Relaxed structures from a DFT study of the reaction NH2* + H* → NH3(g) (recombinative desorption) at two neighbouring top atoms (Ga-NH2 and Ga-H) on otherwise H-covered GaN(0001)

They can include metastable forms and reference structures, such as a clean host or a free molecule. Learned potentials proposed many of the starting structures, and made any amorphous part.

A slab (B3F9Ga48H19N49), relaxed in r2SCAN+rVV10 with the first 45 atoms held:
128
Lattice="11.0051 0 0 -5.5026 9.5307 0 0 0 25" pbc="T T F"
F 3.091 1.156 6
F 8.459 2.099 6
F -0.544 3.099 6
F -2.412 4.332 6
F 2.956 5.276 6
F 4.958 6.276 6
F 3.091 7.509 6
F -2.546 8.453 6
F -0.544 9.453 6
B 3.668 0 6.457
B -1.834 3.177 6.457
B 3.668 6.354 6.457
H 9.171 0 6.987
H 0.917 1.588 6.987
H 6.42 1.588 6.987
H 3.668 3.177 6.987
H 0.917 4.765 6.987
H 6.42 4.765 6.987
H -1.834 6.354 6.987
H -4.585 7.942 6.987
H 0.917 7.942 6.987
N 3.668 0 7.997
N 9.171 0 7.997
N 0.917 1.588 7.997
N 6.42 1.588 7.997
N -1.834 3.177 7.997
N 3.668 3.177 7.997
N 0.917 4.765 7.997
N 6.42 4.765 7.997
N -1.834 6.354 7.997
N 3.668 6.354 7.997
N -4.585 7.942 7.997
N 0.917 7.942 7.997
Ga 1.834 0 8.635
Ga 7.337 0 8.635
Ga -0.917 1.588 8.635
Ga 4.586 1.588 8.635
Ga 1.834 3.177 8.635
Ga 7.337 3.177 8.635
Ga -0.917 4.765 8.635
Ga 4.585 4.765 8.635
Ga -3.668 6.354 8.635
Ga 1.834 6.354 8.635
Ga -0.917 7.942 8.635
Ga 4.585 7.942 8.635
N 4.589 1.593 10.576
N 10.088 1.585 10.58
N 1.83 3.177 10.565
N 7.335 3.188 10.575
N -0.915 4.778 10.584
N 4.588 4.765 10.58
N -3.666 6.355 10.574
N 1.831 6.356 10.588
N -0.915 7.934 10.573
N 4.59 7.938 10.584
N -3.679 9.528 10.572
N 1.836 9.519 10.56
Ga 0.919 1.584 11.225
Ga 6.435 1.587 11.196
Ga -1.831 3.184 11.22
Ga 3.665 3.182 11.216
Ga 0.917 4.766 11.228
Ga 6.416 4.772 11.234
Ga -1.834 6.363 11.248
Ga 3.668 6.351 11.237
Ga -4.582 7.942 11.238
Ga 0.906 7.941 11.24
Ga -1.84 9.52 11.207
Ga 3.669 9.523 11.22
N 6.46 1.579 13.114
N -1.845 9.522 13.144
N 0.92 1.586 13.16
N -1.828 3.191 13.184
N 3.655 3.175 13.15
N 0.921 4.762 13.168
N 6.407 4.774 13.18
N 3.668 6.342 13.216
N -1.838 6.376 13.194
N -4.575 7.94 13.176
N 0.893 7.947 13.181
N 3.668 9.515 13.153
Ga 4.619 1.576 13.705
Ga 1.834 0.003 13.837
Ga 10.094 1.562 13.779
Ga 1.825 3.169 13.835
Ga 7.313 3.177 13.784
Ga 4.586 4.719 13.833
Ga -0.901 4.806 13.812
Ga 1.796 6.361 13.815
Ga 4.608 7.959 13.815
Ga 1.839 9.522 13.833
Ga -3.67 6.357 13.872
Ga -0.934 7.97 13.886
N 4.693 1.592 15.579
N 10.063 1.565 15.729
N 7.329 3.196 15.743
N 1.85 9.513 15.743
N 1.814 0.02 15.773
N 1.817 3.156 15.766
N -0.892 4.806 15.782
N 7.325 6.346 15.787
N 1.796 6.36 15.775
N 4.6 7.94 15.778
N 4.555 4.685 15.863
N -0.955 8.01 15.852
Ga -1.825 3.194 16.023
Ga 3.653 6.339 16.065
Ga 3.653 0.156 16.357
Ga 6.456 1.569 16.417
Ga 3.64 2.992 16.363
Ga 0.866 1.585 16.486
Ga 0.939 4.748 16.523
Ga 6.44 4.772 16.539
Ga -1.86 6.39 16.545
Ga -4.559 7.94 16.521
Ga 0.904 7.983 16.529
Ga 3.639 9.519 16.508
N 3.529 1.579 17.882
H 0.728 1.624 18.035
H 6.385 1.608 17.976
H 9.18 0.014 18.056
H 0.989 4.737 18.076
H 6.427 4.705 18.09
H -1.843 6.324 18.095
H -4.571 7.968 18.074
H 0.959 7.962 18.08
H 4.39 1.58 18.426
H 2.749 1.573 18.535

A slab (B3F9Ga48H16N48), relaxed in r2SCAN+rVV10 with the first 45 atoms held:
124
Lattice="11.0051 0 0 -5.5026 9.5307 0 0 0 25" pbc="T T F"
F 3.091 1.156 6
F 8.459 2.099 6
F -0.544 3.099 6
F -2.412 4.332 6
F 2.956 5.276 6
F 4.958 6.276 6
F 3.091 7.509 6
F -2.546 8.453 6
F -0.544 9.453 6
B 3.668 0 6.457
B -1.834 3.177 6.457
B 3.668 6.354 6.457
H 9.171 0 6.987
H 0.917 1.588 6.987
H 6.42 1.588 6.987
H 3.668 3.177 6.987
H 0.917 4.765 6.987
H 6.42 4.765 6.987
H -1.834 6.354 6.987
H -4.585 7.942 6.987
H 0.917 7.942 6.987
N 3.668 0 7.997
N 9.171 0 7.997
N 0.917 1.588 7.997
N 6.42 1.588 7.997
N -1.834 3.177 7.997
N 3.668 3.177 7.997
N 0.917 4.765 7.997
N 6.42 4.765 7.997
N -1.834 6.354 7.997
N 3.668 6.354 7.997
N -4.585 7.942 7.997
N 0.917 7.942 7.997
Ga 1.834 0 8.635
Ga 7.337 0 8.635
Ga -0.917 1.588 8.635
Ga 4.586 1.588 8.635
Ga 1.834 3.177 8.635
Ga 7.337 3.177 8.635
Ga -0.917 4.765 8.635
Ga 4.585 4.765 8.635
Ga -3.668 6.354 8.635
Ga 1.834 6.354 8.635
Ga -0.917 7.942 8.635
Ga 4.585 7.942 8.635
N 7.338 0.001 10.566
N 4.588 1.593 10.584
N 10.089 1.585 10.577
N 1.834 3.177 10.57
N 7.336 3.177 10.581
N -0.92 4.769 10.577
N 4.588 4.761 10.585
N -3.667 6.353 10.565
N 1.83 6.357 10.578
N -0.914 7.937 10.578
N 4.586 7.947 10.578
N -3.674 9.529 10.576
Ga 9.172 0.003 11.231
Ga 0.912 1.584 11.226
Ga 6.426 1.588 11.224
Ga -1.83 3.174 11.233
Ga 3.666 3.176 11.229
Ga 0.911 4.77 11.217
Ga 6.427 4.766 11.225
Ga -1.835 6.354 11.23
Ga 3.667 6.358 11.219
Ga 0.916 7.947 11.229
Ga 6.419 7.94 11.226
Ga -1.838 9.526 11.219
N 0.905 4.774 13.147
N 9.168 0.001 13.164
N 0.913 1.586 13.156
N 6.435 1.584 13.164
N -1.827 3.174 13.194
N 3.663 3.173 13.186
N 6.432 4.769 13.166
N -1.842 6.358 13.167
N 3.665 6.356 13.188
N 6.421 7.932 13.155
N 0.919 7.953 13.164
N -1.837 9.524 13.179
Ga 4.612 1.576 13.765
Ga 1.786 3.179 13.821
Ga 7.325 3.176 13.82
Ga -0.913 4.79 13.815
Ga 4.612 4.763 13.77
Ga 1.799 6.357 13.804
Ga -0.905 7.922 13.819
Ga 4.603 7.972 13.806
Ga -3.703 9.528 13.83
Ga -0.896 1.558 13.855
Ga -3.666 6.361 13.861
Ga 1.845 9.528 13.863
N 1.802 3.221 15.741
N 7.335 0.005 15.772
N -0.898 1.555 15.801
N 4.608 1.587 15.772
N 7.325 3.181 15.778
N -0.907 4.79 15.773
N 4.608 4.756 15.787
N 7.336 6.34 15.769
N 1.806 6.371 15.758
N -0.898 7.929 15.776
N 4.599 7.957 15.758
N -3.698 9.501 15.759
Ga 3.654 6.374 16.043
Ga -1.804 3.159 16.075
Ga 3.617 3.162 16.089
Ga -1.87 9.512 16.089
Ga 9.163 0.006 16.534
Ga 6.465 1.571 16.53
Ga 0.92 4.769 16.529
Ga 6.466 4.783 16.539
Ga -1.857 6.357 16.525
Ga -4.572 7.924 16.524
Ga 0.93 7.975 16.53
Ga 0.986 1.592 16.89
H 6.383 1.612 18.076
H 6.391 4.739 18.084
H 0.946 4.847 18.073
H -1.835 6.358 18.073
H 0.919 7.939 18.077
H 6.384 7.873 18.069
H 3.628 9.452 18.078
